Relaxed structures from a DFT study of these cases:
- the etch reaction 1/2 Cr2O3(s) + 3 Hacac(g) → Cr(acac)3(g) + 1.5 H2O(g) of bulk Cr2O3 (R-3c)
- a top Cr atom (originally bonded to 5 O) carrying 3 acac (the surface has 3 H on its O atoms) on bare Cr2O3(01-12)
- a top Cr atom (originally bonded to 5 O) carrying 2 acac (the surface has 2 H on its O atoms) on bare Cr2O3(01-12)
- the reaction Cr* + 3 Hacac(g) → Cr vacancy holding 3 H + Cr(acac)3(g) at a top Cr atom (originally bonded to 5 O) on bare Cr2O3(01-12)
- the reaction Cr(acac)3* + 3 H* (on O) → Cr vacancy holding 3 H + Cr(acac)3(g) at a top Cr atom (originally bonded to 5 O) on bare Cr2O3(01-12)
- the reaction Cr(acac)2* + Hacac(g) → Cr(acac)3* + H* (on O) at a top Cr atom (originally bonded to 5 O) on bare Cr2O3(01-12)

They can include metastable forms and reference structures, such as a clean host or a free molecule. Learned potentials proposed many of the starting structures, and made any amorphous part.

A slab (C15Cr60H24O96), relaxed in r2SCAN+rVV10 with the first 40 atoms held:
195
Lattice="11.2224 0 0 0.7753 11.764 0 0 0 30" pbc="T T F"
O 6.699 0.381 6.001
O 8.781 2.297 6
O 2.366 2.734 6.001
O 4.447 4.649 6.001
O 9.254 5.087 6.001
O 11.336 7.002 6
O 4.92 7.439 6.001
O 7.002 9.354 6
O 11.809 9.793 6
O 2.668 11.708 6
Cr 8.528 0.431 6.454
Cr 0.94 1.505 6.454
Cr 4.194 2.784 6.455
Cr 7.828 3.858 6.454
Cr 11.083 5.137 6.454
Cr 3.494 6.21 6.454
Cr 6.749 7.489 6.454
Cr 10.383 8.564 6.454
Cr 2.415 9.842 6.454
Cr 6.048 10.916 6.454
O 10.481 0.625 7.013
O 4.371 0.895 7.015
O 6.147 2.977 7.014
O 11.26 3.249 7.014
O 1.813 5.33 7.013
O 6.926 5.601 7.015
O 8.702 7.683 7.013
O 2.592 7.954 7.014
O 4.368 10.035 7.013
O 9.481 10.307 7.014
Cr 6.224 1.165 7.738
Cr 9.699 2.325 7.737
Cr 1.89 3.519 7.738
Cr 5.364 4.678 7.737
Cr 8.779 5.871 7.738
Cr 1.031 7.031 7.737
Cr 4.445 8.223 7.737
Cr 7.92 9.383 7.737
Cr 11.334 10.577 7.737
Cr 3.585 11.736 7.737
O 8.146 1.101 8.209
O 1.712 1.548 8.205
O 3.811 3.455 8.207
O 8.599 3.9 8.208
O 10.697 5.808 8.202
O 4.265 6.255 8.208
O 6.367 8.162 8.208
O 11.153 8.612 8.208
O 2.031 10.514 8.205
O 6.823 10.961 8.207
O 5.562 1.511 9.577
O 10.35 1.959 9.579
O 1.221 3.867 9.567
O 6.018 4.315 9.577
O 8.114 6.218 9.577
O 1.688 6.662 9.558
O 3.784 8.573 9.574
O 8.575 9.021 9.58
O 10.675 10.927 9.586
O 4.249 11.364 9.567
Cr 8.821 0.724 9.997
Cr 1.031 1.914 9.997
Cr 4.49 3.085 10
Cr 7.915 4.273 10.004
Cr 11.38 5.444 10
Cr 3.573 6.627 10.01
Cr 7.046 7.785 10.008
Cr 10.472 8.968 10.004
Cr 2.715 10.135 9.998
Cr 6.142 11.314 10.003
O 1.132 0.087 10.69
O 2.903 2.168 10.68
O 8.016 2.437 10.694
O 9.791 4.517 10.693
O 3.68 4.792 10.687
O 5.456 6.874 10.697
O 10.556 7.14 10.667
O 1.125 9.235 10.688
O 6.245 9.496 10.707
O 8.018 11.577 10.698
Cr 3.009 0.337 11.367
Cr 6.428 1.521 11.371
Cr 9.886 2.702 11.373
Cr 2.092 3.891 11.363
Cr 5.547 5.056 11.387
Cr 8.994 6.23 11.4
Cr 1.198 7.41 11.39
Cr 4.649 8.577 11.395
Cr 8.114 9.745 11.399
Cr 11.561 10.92 11.391
O 4.911 0.28 11.813
O 9.698 0.735 11.81
O 0.559 2.654 11.797
O 5.361 3.091 11.809
O 7.45 4.998 11.815
O 1.023 5.453 11.801
O 3.109 7.372 11.817
O 7.912 7.798 11.813
O 10.027 9.7 11.835
O 3.581 10.153 11.803
O 2.317 0.711 13.148
O 2.783 3.472 13.142
O 11.711 7.768 13.106
O 7.123 1.133 13.174
O 9.194 3.023 13.202
O 4.835 5.416 13.177
O 9.644 5.85 13.2
O 5.324 8.216 13.187
O 7.467 10.108 13.216
O 0.995 10.552 13.219
Cr 9.037 1.049 13.579
Cr 1.248 2.291 13.605
Cr 4.688 3.461 13.625
Cr 8.113 4.635 13.633
Cr 0.41 5.91 13.639
Cr 7.244 8.154 13.65
Cr 10.703 9.273 13.611
Cr 2.92 10.472 13.634
Cr 6.35 11.641 13.635
Cr 3.675 7.027 13.696
O 10.878 1.37 14.304
O 4.771 1.627 14.321
O 0.437 4 14.316
O 2.231 5.971 14.304
O 7.296 6.315 14.347
O 9.127 8.395 14.349
O 6.542 3.695 14.36
O 3.015 8.741 14.427
O 4.779 10.779 14.359
O 9.916 11.037 14.388
Cr 3.09 0.744 14.887
Cr 6.614 1.804 14.879
Cr 10.076 3.138 14.89
Cr 2.404 4.201 14.866
Cr 5.623 5.46 14.914
Cr 4.917 8.886 14.927
Cr 9.17 6.508 15.009
Cr 8.267 10.095 15.042
Cr 11.824 11.338 14.962
O 2.139 2.296 15.364
O 4.216 4.219 15.387
O 9.016 4.594 15.398
O 11.05 6.467 15.43
O 4.678 7.01 15.404
O 6.78 8.902 15.393
H 1.369 9.014 15.364
O 2.445 11.314 15.368
O 7.244 11.724 15.402
O 8.526 1.823 15.463
O 11.67 9.352 15.54
H 11.389 7.36 15.571
H 8.704 1.063 16.037
H 0.594 2.157 16.548
H 4.053 10.135 16.74
O 8.791 7.212 16.793
O 9.119 9.877 16.97
O 11.262 11.692 16.972
H 10.179 2.764 17.123
H 5.911 6.541 17.219
H 7.232 5.319 17.287
C 11.099 2.211 17.384
H 3.085 6.865 17.416
H 4.732 8.567 17.381
Cr 11.123 9.7 17.455
H 11.114 5.339 17.631
C 7.839 7.341 17.581
C 2.298 7.574 17.629
C 4.037 9.391 17.551
C 6.835 6.235 17.732
C 2.62 8.927 17.687
H 7.122 11.525 17.697
C 10.715 0.848 17.859
H 1.638 5.056 17.916
C 1.008 7.11 17.916
C 8.207 9.75 17.929
O 1.768 9.863 17.888
O 11.199 7.858 18.012
H 0.335 2.781 18.19
C 0.771 5.658 18.19
C 7.656 8.556 18.31
H 4.348 9.938 18.445
C 7.702 11.038 18.491
H 8.534 11.705 18.731
H 6.577 6.063 18.778
H 6.883 8.579 19.069
C 10.565 0.656 19.228
H 0.575 5.527 19.258
O 10.671 10.145 19.297
H 7.075 10.891 19.369
H 10.751 1.516 19.854
C 10.904 11.25 19.87
C 10.637 11.275 21.345
H 9.556 11.22 21.503
H 10.243 0.411 21.822
H 11.073 10.388 21.806

A slab (C15Cr60H24O96), relaxed in r2SCAN+rVV10 with the first 40 atoms held:
195
Lattice="11.2224 0 0 0.7753 11.764 0 0 0 30" pbc="T T F"
O 6.699 0.381 6.001
O 8.781 2.297 6
O 2.366 2.734 6.001
O 4.447 4.649 6.001
O 9.254 5.087 6.001
O 11.336 7.002 6
O 4.92 7.439 6.001
O 7.002 9.354 6
O 11.809 9.793 6
O 2.668 11.708 6
Cr 8.528 0.431 6.454
Cr 0.94 1.505 6.454
Cr 4.194 2.784 6.455
Cr 7.828 3.858 6.454
Cr 11.083 5.137 6.454
Cr 3.494 6.21 6.454
Cr 6.749 7.489 6.454
Cr 10.383 8.564 6.454
Cr 2.415 9.842 6.454
Cr 6.048 10.916 6.454
O 10.481 0.625 7.013
O 4.371 0.895 7.015
O 6.147 2.977 7.014
O 11.26 3.249 7.014
O 1.813 5.33 7.013
O 6.926 5.601 7.015
O 8.702 7.683 7.013
O 2.592 7.954 7.014
O 4.368 10.035 7.013
O 9.481 10.307 7.014
Cr 6.224 1.165 7.738
Cr 9.699 2.325 7.737
Cr 1.89 3.519 7.738
Cr 5.364 4.678 7.737
Cr 8.779 5.871 7.738
Cr 1.031 7.031 7.737
Cr 4.445 8.223 7.737
Cr 7.92 9.383 7.737
Cr 11.334 10.577 7.737
Cr 3.585 11.736 7.737
O 8.144 1.1 8.205
O 1.713 1.547 8.203
O 3.809 3.456 8.205
O 8.599 3.902 8.205
O 10.699 5.809 8.204
O 4.264 6.257 8.209
O 6.367 8.163 8.208
O 11.154 8.611 8.207
O 2.032 10.512 8.208
O 6.82 10.959 8.208
O 5.561 1.511 9.577
O 10.354 1.952 9.563
O 1.223 3.867 9.566
O 6.013 4.318 9.574
O 8.113 6.223 9.572
O 1.687 6.665 9.565
O 3.785 8.574 9.58
O 8.574 9.024 9.583
O 10.683 10.924 9.588
O 4.24 11.369 9.577
Cr 8.823 0.722 9.996
Cr 1.031 1.915 9.998
Cr 4.489 3.089 10.002
Cr 7.906 4.27 9.997
Cr 11.382 5.441 10.002
Cr 3.573 6.625 10.016
Cr 7.04 7.785 10.006
Cr 10.479 8.966 9.995
Cr 2.714 10.133 10.002
Cr 6.136 11.317 10
O 1.129 0.085 10.698
O 2.901 2.163 10.685
O 8.011 2.435 10.682
O 9.789 4.522 10.681
O 3.673 4.79 10.688
O 5.456 6.877 10.699
O 10.563 7.144 10.676
O 1.124 9.231 10.698
O 6.24 9.498 10.709
O 8.011 11.577 10.699
Cr 2.989 0.343 11.39
Cr 6.426 1.531 11.371
Cr 9.895 2.696 11.355
Cr 2.093 3.88 11.374
Cr 5.526 5.06 11.409
Cr 8.99 6.231 11.378
Cr 1.213 7.402 11.402
Cr 4.65 8.565 11.407
Cr 8.098 9.75 11.392
Cr 11.563 10.931 11.4
O 4.899 0.29 11.812
O 9.691 0.732 11.793
O 0.563 2.643 11.792
O 5.354 3.091 11.802
O 7.446 5.008 11.796
O 1.029 5.448 11.805
O 3.116 7.362 11.835
O 7.916 7.802 11.815
O 10.016 9.71 11.815
O 3.577 10.147 11.813
O 9.188 3.048 13.139
O 0.517 7.752 13.147
O 2.326 0.674 13.2
O 7.078 1.13 13.195
O 2.774 3.457 13.153
O 4.843 5.412 13.192
O 9.678 5.851 13.174
O 5.339 8.2 13.192
O 7.45 10.113 13.224
O 0.989 10.529 13.253
Cr 10.708 9.254 13.515
Cr 9.001 1.09 13.593
Cr 1.249 2.263 13.62
Cr 4.675 3.482 13.631
Cr 8.104 4.635 13.596
Cr 0.442 5.851 13.649
Cr 7.235 8.136 13.639
Cr 2.928 10.49 13.621
Cr 6.304 11.678 13.595
Cr 3.731 6.953 13.724
O 10.86 1.362 14.252
O 4.76 1.609 14.335
O 6.553 3.698 14.288
O 0.432 3.966 14.329
O 2.248 5.935 14.327
O 7.34 6.324 14.32
O 4.794 10.749 14.348
O 9.901 11.019 14.31
O 9.175 8.406 14.365
O 3.024 8.775 14.568
Cr 6.675 1.928 14.886
Cr 9.991 3.103 14.871
Cr 2.387 4.145 14.896
Cr 9.203 6.488 14.9
Cr 3.149 0.706 15.025
Cr 5.003 8.851 14.992
Cr 8.311 10.074 14.982
Cr 11.716 11.382 14.991
Cr 5.714 5.412 15.128
O 8.498 1.899 15.322
O 2.1 2.241 15.376
O 4.209 4.149 15.392
O 9.011 4.637 15.368
O 4.694 6.987 15.395
O 6.881 8.875 15.425
O 2.388 11.182 15.418
O 11.069 6.411 15.462
O 7.219 11.694 15.483
H 11.665 7.161 15.593
O 11.546 9.554 16.031
H 6.475 11.538 16.091
Cr 2.473 9.459 16.337
O 10.316 0.416 16.706
H 7.362 4.872 16.704
O 6.473 5.229 16.841
O 3.804 0.322 16.87
O 4.335 9.32 16.884
C 10.582 9.394 16.896
O 2.155 7.665 16.999
C 9.608 10.382 17.125
C 10.033 11.756 17.218
H 4.249 2.856 17.289
H 3.309 4.947 17.28
H 10.919 7.285 17.328
H 1.559 5.327 17.481
H 6.822 8.702 17.59
C 2.922 6.954 17.707
C 10.542 8.194 17.781
H 8.823 10.105 17.821
C 3.429 0.988 17.894
H 8.737 1.929 17.934
C 2.566 5.515 17.859
C 4.761 8.554 17.872
H 7.41 0.736 17.965
C 8.479 0.892 18.124
O 2.089 10.317 18.061
C 4.223 2.225 18.187
H 9.531 8.044 18.16
C 4.095 7.446 18.322
H 5.26 1.94 18.391
C 6.105 8.925 18.389
H 11.19 8.432 18.633
H 6.135 10.001 18.583
C 2.377 0.639 18.756
C 2.234 11.334 18.806
H 2.654 5.185 18.895
H 3.849 2.796 19.035
H 4.611 6.803 19.022
H 8.697 0.638 19.165
H 6.357 8.365 19.287
H 2.236 1.345 19.564
H 11.511 11.019 19.626
C 1.271 11.342 19.973
H 0.419 0.548 20.459
H 1.609 10.607 20.709

A slab (C15Cr60H24O96), relaxed in r2SCAN+rVV10 with the first 40 atoms held:
195
Lattice="11.2224 0 0 0.7753 11.764 0 0 0 30" pbc="T T F"
O 6.699 0.381 6.001
O 8.781 2.297 6
O 2.366 2.734 6.001
O 4.447 4.649 6.001
O 9.254 5.087 6.001
O 11.336 7.002 6
O 4.92 7.439 6.001
O 7.002 9.354 6
O 11.809 9.793 6
O 2.668 11.708 6
Cr 8.528 0.431 6.454
Cr 0.94 1.505 6.454
Cr 4.194 2.784 6.455
Cr 7.828 3.858 6.454
Cr 11.083 5.137 6.454
Cr 3.494 6.21 6.454
Cr 6.749 7.489 6.454
Cr 10.383 8.564 6.454
Cr 2.415 9.842 6.454
Cr 6.048 10.916 6.454
O 10.481 0.625 7.013
O 4.371 0.895 7.015
O 6.147 2.977 7.014
O 11.26 3.249 7.014
O 1.813 5.33 7.013
O 6.926 5.601 7.015
O 8.702 7.683 7.013
O 2.592 7.954 7.014
O 4.368 10.035 7.013
O 9.481 10.307 7.014
Cr 6.224 1.165 7.738
Cr 9.699 2.325 7.737
Cr 1.89 3.519 7.738
Cr 5.364 4.678 7.737
Cr 8.779 5.871 7.738
Cr 1.031 7.031 7.737
Cr 4.445 8.223 7.737
Cr 7.92 9.383 7.737
Cr 11.334 10.577 7.737
Cr 3.585 11.736 7.737
O 8.144 1.099 8.205
O 1.714 1.547 8.203
O 3.81 3.456 8.205
O 8.599 3.901 8.205
O 10.699 5.809 8.204
O 4.264 6.257 8.21
O 6.367 8.163 8.209
O 11.154 8.611 8.207
O 2.032 10.512 8.208
O 6.82 10.959 8.208
O 5.561 1.51 9.577
O 10.355 1.951 9.562
O 1.223 3.866 9.567
O 6.013 4.317 9.573
O 8.113 6.222 9.572
O 1.687 6.664 9.566
O 3.784 8.572 9.58
O 8.574 9.023 9.583
O 10.684 10.924 9.589
O 4.24 11.367 9.577
Cr 8.823 0.722 9.996
Cr 1.031 1.914 9.998
Cr 4.489 3.088 10.001
Cr 7.906 4.269 9.997
Cr 11.383 5.44 10.001
Cr 3.573 6.625 10.017
Cr 7.04 7.784 10.006
Cr 10.479 8.966 9.995
Cr 2.714 10.133 10.003
Cr 6.135 11.317 10
O 1.128 0.084 10.698
O 2.902 2.162 10.685
O 8.012 2.435 10.682
O 9.789 4.521 10.681
O 3.673 4.79 10.688
O 5.456 6.876 10.699
O 10.564 7.144 10.675
O 1.124 9.23 10.699
O 6.241 9.498 10.709
O 8.011 11.576 10.699
Cr 2.989 0.342 11.39
Cr 6.427 1.53 11.371
Cr 9.896 2.695 11.355
Cr 2.093 3.878 11.375
Cr 5.527 5.059 11.409
Cr 8.99 6.23 11.376
Cr 1.214 7.401 11.403
Cr 4.651 8.565 11.406
Cr 8.098 9.75 11.392
Cr 11.564 10.93 11.401
O 4.9 0.289 11.813
O 9.692 0.732 11.793
O 0.564 2.643 11.793
O 5.355 3.09 11.801
O 7.448 5.007 11.796
O 1.03 5.447 11.804
O 3.117 7.362 11.836
O 7.916 7.801 11.815
O 10.016 9.709 11.816
O 3.577 10.146 11.814
O 9.19 3.047 13.137
O 0.516 7.752 13.147
O 2.325 0.673 13.198
O 7.079 1.127 13.196
O 2.775 3.456 13.153
O 4.842 5.411 13.191
O 9.678 5.851 13.172
O 5.337 8.197 13.191
O 7.45 10.11 13.225
O 0.987 10.528 13.257
Cr 10.706 9.254 13.516
Cr 9.002 1.089 13.594
Cr 1.25 2.262 13.622
Cr 4.676 3.48 13.628
Cr 8.105 4.632 13.595
Cr 0.442 5.851 13.648
Cr 7.233 8.134 13.638
Cr 2.926 10.489 13.622
Cr 6.304 11.676 13.596
Cr 3.73 6.949 13.725
O 10.861 1.359 14.257
O 4.76 1.608 14.332
O 6.554 3.698 14.287
O 0.435 3.968 14.328
O 2.246 5.933 14.328
O 7.34 6.321 14.317
O 4.794 10.746 14.345
O 9.898 11.018 14.315
O 9.174 8.404 14.365
O 3.024 8.772 14.568
Cr 6.673 1.928 14.884
Cr 9.994 3.103 14.869
Cr 2.389 4.143 14.898
Cr 9.204 6.487 14.897
Cr 3.149 0.705 15.022
Cr 5.002 8.849 14.991
Cr 8.308 10.072 14.984
Cr 11.712 11.381 14.998
Cr 5.714 5.407 15.127
O 8.499 1.907 15.315
O 2.101 2.241 15.378
O 4.212 4.146 15.39
O 9.012 4.637 15.367
O 4.693 6.985 15.394
O 6.879 8.871 15.423
O 2.388 11.182 15.419
O 11.069 6.411 15.462
O 7.222 11.696 15.484
H 11.668 7.158 15.595
O 11.552 9.549 16.038
H 6.481 11.545 16.098
Cr 2.476 9.458 16.337
O 10.304 0.405 16.713
H 7.365 4.874 16.701
O 6.471 5.218 16.841
O 3.807 0.309 16.862
O 4.339 9.314 16.884
C 10.597 9.38 16.909
O 2.16 7.662 16.993
C 9.616 10.359 17.147
C 10.034 11.733 17.243
H 4.242 2.848 17.29
H 3.318 4.938 17.282
H 10.888 7.261 17.322
H 1.565 5.322 17.455
H 6.827 8.666 17.593
H 8.388 1.842 17.674
C 2.925 6.947 17.7
C 2.567 5.508 17.848
C 10.583 8.186 17.801
H 8.837 10.073 17.845
C 3.457 0.968 17.898
C 4.765 8.545 17.87
O 2.1 10.314 18.066
C 8.506 0.876 18.164
C 4.259 2.203 18.178
H 5.307 1.918 18.326
C 4.098 7.437 18.318
H 9.604 8.075 18.265
H 7.536 0.465 18.439
C 6.11 8.909 18.386
H 11.314 8.399 18.59
H 6.154 9.987 18.565
C 2.425 0.611 18.781
C 2.276 11.311 18.832
H 2.637 5.18 18.886
H 4.613 6.792 19.015
H 9.097 1.025 19.072
H 3.924 2.76 19.051
H 6.353 8.359 19.293
H 2.309 1.303 19.606
H 11.57 10.999 19.698
C 1.345 11.298 20.024
H 0.522 0.489 20.543
H 1.693 10.535 20.727

A slab (C15Cr60H24O96), relaxed in r2SCAN+rVV10 with the first 40 atoms held:
195
Lattice="11.2224 0 0 0.7753 11.764 0 0 0 30" pbc="T T F"
O 6.699 0.381 6.001
O 8.781 2.297 6
O 2.366 2.734 6.001
O 4.447 4.649 6.001
O 9.254 5.087 6.001
O 11.336 7.002 6
O 4.92 7.439 6.001
O 7.002 9.354 6
O 11.809 9.793 6
O 2.668 11.708 6
Cr 8.528 0.431 6.454
Cr 0.94 1.505 6.454
Cr 4.194 2.784 6.455
Cr 7.828 3.858 6.454
Cr 11.083 5.137 6.454
Cr 3.494 6.21 6.454
Cr 6.749 7.489 6.454
Cr 10.383 8.564 6.454
Cr 2.415 9.842 6.454
Cr 6.048 10.916 6.454
O 10.481 0.625 7.013
O 4.371 0.895 7.015
O 6.147 2.977 7.014
O 11.26 3.249 7.014
O 1.813 5.33 7.013
O 6.926 5.601 7.015
O 8.702 7.683 7.013
O 2.592 7.954 7.014
O 4.368 10.035 7.013
O 9.481 10.307 7.014
Cr 6.224 1.165 7.738
Cr 9.699 2.325 7.737
Cr 1.89 3.519 7.738
Cr 5.364 4.678 7.737
Cr 8.779 5.871 7.738
Cr 1.031 7.031 7.737
Cr 4.445 8.223 7.737
Cr 7.92 9.383 7.737
Cr 11.334 10.577 7.737
Cr 3.585 11.736 7.737
O 8.145 1.102 8.207
O 1.712 1.549 8.206
O 3.811 3.457 8.206
O 8.599 3.902 8.204
O 10.701 5.805 8.206
O 4.263 6.257 8.213
O 6.365 8.161 8.207
O 11.155 8.61 8.204
O 2.033 10.513 8.205
O 6.82 10.959 8.208
O 5.559 1.511 9.572
O 10.354 1.96 9.57
O 1.23 3.866 9.575
O 6.01 4.318 9.582
O 8.109 6.221 9.567
O 1.694 6.656 9.557
O 3.789 8.565 9.59
O 8.569 9.016 9.577
O 10.667 10.927 9.574
O 4.246 11.366 9.568
Cr 8.828 0.733 10.004
Cr 1.029 1.915 10.002
Cr 4.484 3.081 10
Cr 7.912 4.271 9.996
Cr 11.387 5.436 10.004
Cr 3.574 6.617 10.015
Cr 7.035 7.781 10
Cr 10.472 8.97 9.999
Cr 2.714 10.134 9.998
Cr 6.138 11.318 10.004
O 1.131 0.083 10.687
O 2.902 2.168 10.691
O 8.014 2.441 10.687
O 9.79 4.524 10.685
O 3.678 4.789 10.697
O 5.454 6.869 10.71
O 10.559 7.137 10.658
O 1.122 9.234 10.679
O 6.237 9.492 10.709
O 8.016 11.576 10.692
Cr 3.004 0.342 11.371
Cr 6.433 1.528 11.369
Cr 9.889 2.702 11.383
Cr 2.092 3.883 11.39
Cr 5.536 5.047 11.399
Cr 8.995 6.223 11.381
Cr 1.193 7.407 11.381
Cr 4.653 8.564 11.415
Cr 8.119 9.751 11.375
Cr 11.542 10.934 11.375
O 4.906 0.295 11.811
O 9.699 0.745 11.811
O 0.564 2.653 11.802
O 5.347 3.086 11.804
O 7.444 5 11.791
O 1.036 5.459 11.827
O 3.106 7.354 11.85
O 7.907 7.797 11.806
O 10.017 9.692 11.815
O 3.589 10.148 11.8
O 11.727 7.749 13.092
O 2.324 0.712 13.16
O 7.125 1.15 13.163
O 9.229 3.062 13.182
O 2.772 3.52 13.189
O 4.807 5.409 13.215
O 9.648 5.874 13.182
O 5.296 8.184 13.244
O 7.429 10.093 13.195
O 1.014 10.545 13.168
Cr 9.05 1.127 13.642
Cr 1.231 2.311 13.628
Cr 4.667 3.418 13.626
Cr 8.136 4.623 13.597
Cr 7.242 8.124 13.585
Cr 10.739 9.255 13.619
Cr 2.928 10.485 13.614
Cr 6.354 11.696 13.626
Cr 11.593 5.901 13.651
Cr 3.646 7.021 13.697
O 10.896 1.382 14.348
O 6.552 3.697 14.31
O 0.461 4.013 14.333
O 7.257 6.332 14.309
O 9.099 8.418 14.339
O 4.801 10.77 14.332
O 9.922 11.044 14.341
O 4.795 1.609 14.357
O 3.044 8.731 14.389
O 2.148 6.079 14.652
Cr 3.113 0.73 14.902
Cr 6.748 1.816 14.912
Cr 5.671 5.335 14.915
Cr 8.317 10.189 14.877
Cr 11.848 11.29 14.887
Cr 10.033 3.134 15.014
Cr 2.38 4.135 15.027
Cr 9.129 6.527 15.001
Cr 4.843 8.97 15.01
H 1.3 8.992 15.294
O 8.562 1.868 15.396
O 2.135 2.253 15.378
O 4.274 4.136 15.408
O 8.93 4.644 15.357
O 10.953 6.529 15.375
O 6.823 8.904 15.443
O 11.641 9.404 15.409
O 2.451 11.285 15.354
O 7.303 11.705 15.373
O 4.67 6.977 15.496
H 7.117 8.276 16.126
H 4.029 6.929 16.223
Cr 1.11 6.409 16.467
H 6.981 4.767 16.726
O 10.933 3.295 16.774
O 8.613 7.01 16.874
O 4.475 9.26 16.899
H 5.327 11.597 16.881
O 2.092 4.74 16.955
H 10.075 0.969 17.114
H 0.572 0.398 17.183
H 6.161 6.296 17.277
O 2.222 7.778 17.342
H 3 0.559 17.494
C 0.307 2.482 17.509
C 6.88 5.514 17.535
C 11.04 1.067 17.62
C 3.896 10.159 17.573
C 4.522 11.531 17.622
C 8.266 6.086 17.691
H 10.965 8.602 17.791
C 2.216 3.987 18.024
C 1.864 8.815 18.015
O 11.302 6.178 18.136
C 1.435 2.892 18.291
H 4.276 4.274 18.319
C 2.707 9.906 18.26
H 6.534 4.979 18.418
C 11.683 8.925 18.545
H 4.983 11.697 18.602
H 10.935 0.778 18.668
C 9.055 5.587 18.721
H 11.467 9.952 18.834
C 3.356 4.379 18.902
C 10.44 5.732 18.938
H 2.295 10.712 18.851
H 1.733 2.257 19.116
H 3.26 5.437 19.163
H 11.561 8.281 19.417
H 8.541 4.978 19.454
H 3.419 3.778 19.808
H 0.553 4.59 20.156
C 10.973 5.317 20.288
H 11.409 6.197 20.769
H 10.205 4.906 20.939

A slab (Cr59H3O90, net moment 3 μB), relaxed in r2SCAN+rVV10 with the first 40 atoms held:
152
Lattice="11.2224 0 0 0.7753 11.764 0 0 0 30" pbc="T T F"
O 6.699 0.381 6.001
O 8.781 2.297 6
O 2.366 2.734 6.001
O 4.447 4.649 6.001
O 9.254 5.087 6.001
O 11.336 7.002 6
O 4.92 7.439 6.001
O 7.002 9.354 6
O 11.809 9.793 6
O 2.668 11.708 6
Cr 8.528 0.431 6.454
Cr 0.94 1.505 6.454
Cr 4.194 2.784 6.455
Cr 7.828 3.858 6.454
Cr 11.083 5.137 6.454
Cr 3.494 6.21 6.454
Cr 6.749 7.489 6.454
Cr 10.383 8.564 6.454
Cr 2.415 9.842 6.454
Cr 6.048 10.916 6.454
O 10.481 0.625 7.013
O 4.371 0.895 7.015
O 6.147 2.977 7.014
O 11.26 3.249 7.014
O 1.813 5.33 7.013
O 6.926 5.601 7.015
O 8.702 7.683 7.013
O 2.592 7.954 7.014
O 4.368 10.035 7.013
O 9.481 10.307 7.014
Cr 6.224 1.165 7.738
Cr 9.699 2.325 7.737
Cr 1.89 3.519 7.738
Cr 5.364 4.678 7.737
Cr 8.779 5.871 7.738
Cr 1.031 7.031 7.737
Cr 4.445 8.223 7.737
Cr 7.92 9.383 7.737
Cr 11.334 10.577 7.737
Cr 3.585 11.736 7.737
O 8.145 1.102 8.207
O 1.712 1.55 8.207
O 3.81 3.457 8.207
O 8.599 3.902 8.207
O 10.7 5.805 8.207
O 4.265 6.256 8.209
O 6.366 8.16 8.209
O 11.155 8.61 8.205
O 2.032 10.514 8.206
O 6.821 10.96 8.207
O 5.56 1.515 9.573
O 10.354 1.958 9.572
O 1.224 3.868 9.573
O 6.015 4.316 9.578
O 8.114 6.221 9.575
O 1.689 6.656 9.561
O 3.786 8.573 9.58
O 8.574 9.016 9.574
O 10.669 10.927 9.576
O 4.243 11.371 9.572
Cr 8.825 0.729 10.003
Cr 1.029 1.915 10.003
Cr 4.485 3.083 10
Cr 7.916 4.27 10.001
Cr 11.381 5.439 10.008
Cr 3.573 6.621 10.005
Cr 7.044 7.787 10.006
Cr 10.473 8.972 10.001
Cr 2.711 10.139 10
Cr 6.138 11.323 10.003
O 1.129 0.086 10.691
O 2.899 2.173 10.687
O 8.016 2.441 10.689
O 9.789 4.522 10.692
O 3.678 4.794 10.693
O 5.456 6.875 10.7
O 10.555 7.139 10.661
O 1.122 9.234 10.684
O 6.241 9.497 10.7
O 8.014 11.58 10.692
Cr 3.001 0.346 11.376
Cr 6.433 1.528 11.372
Cr 9.892 2.695 11.374
Cr 2.084 3.89 11.378
Cr 5.546 5.051 11.384
Cr 8.992 6.234 11.385
Cr 1.186 7.407 11.388
Cr 4.654 8.581 11.389
Cr 8.123 9.751 11.379
Cr 11.541 10.933 11.381
O 4.903 0.3 11.808
O 9.694 0.739 11.814
O 0.562 2.653 11.808
O 5.353 3.091 11.808
O 7.449 5.002 11.807
O 1.02 5.457 11.831
O 3.108 7.373 11.815
O 7.917 7.801 11.816
O 10.019 9.695 11.821
O 3.587 10.155 11.804
O 11.718 7.75 13.101
O 2.31 0.714 13.167
O 7.121 1.154 13.171
O 9.21 3.05 13.173
O 2.775 3.475 13.158
O 4.835 5.415 13.183
O 9.667 5.86 13.19
O 5.327 8.195 13.205
O 7.444 10.118 13.177
O 1.005 10.55 13.18
Cr 1.218 2.294 13.644
Cr 4.675 3.426 13.624
Cr 8.123 4.626 13.614
Cr 3.67 7.024 13.632
Cr 7.254 8.158 13.646
Cr 10.731 9.267 13.63
Cr 2.922 10.488 13.631
Cr 6.352 11.704 13.63
Cr 9.036 1.073 13.651
Cr 0.431 5.915 13.697
O 6.548 3.704 14.325
O 2.261 5.988 14.348
O 7.292 6.33 14.342
O 4.79 10.79 14.332
O 10.884 1.363 14.361
O 4.782 1.629 14.361
O 0.443 4.013 14.378
O 9.12 8.407 14.392
O 3.065 8.729 14.389
O 9.916 11.019 14.39
Cr 3.082 0.761 14.916
Cr 6.736 1.814 14.927
Cr 9.99 3.115 14.919
Cr 2.39 4.176 14.891
Cr 5.671 5.358 14.889
Cr 9.193 6.506 14.916
Cr 4.933 8.98 14.889
Cr 8.223 10.157 14.925
Cr 11.841 11.264 14.914
H 1.365 8.986 15.261
O 8.562 1.876 15.381
O 2.127 2.297 15.381
O 4.234 4.213 15.395
O 8.986 4.65 15.377
O 6.776 8.95 15.383
O 11.682 9.339 15.407
O 2.446 11.292 15.376
O 7.265 11.724 15.375
O 11.014 6.539 15.5
O 4.687 6.994 15.484
H 11.326 7.451 15.642
H 3.95 6.802 16.078
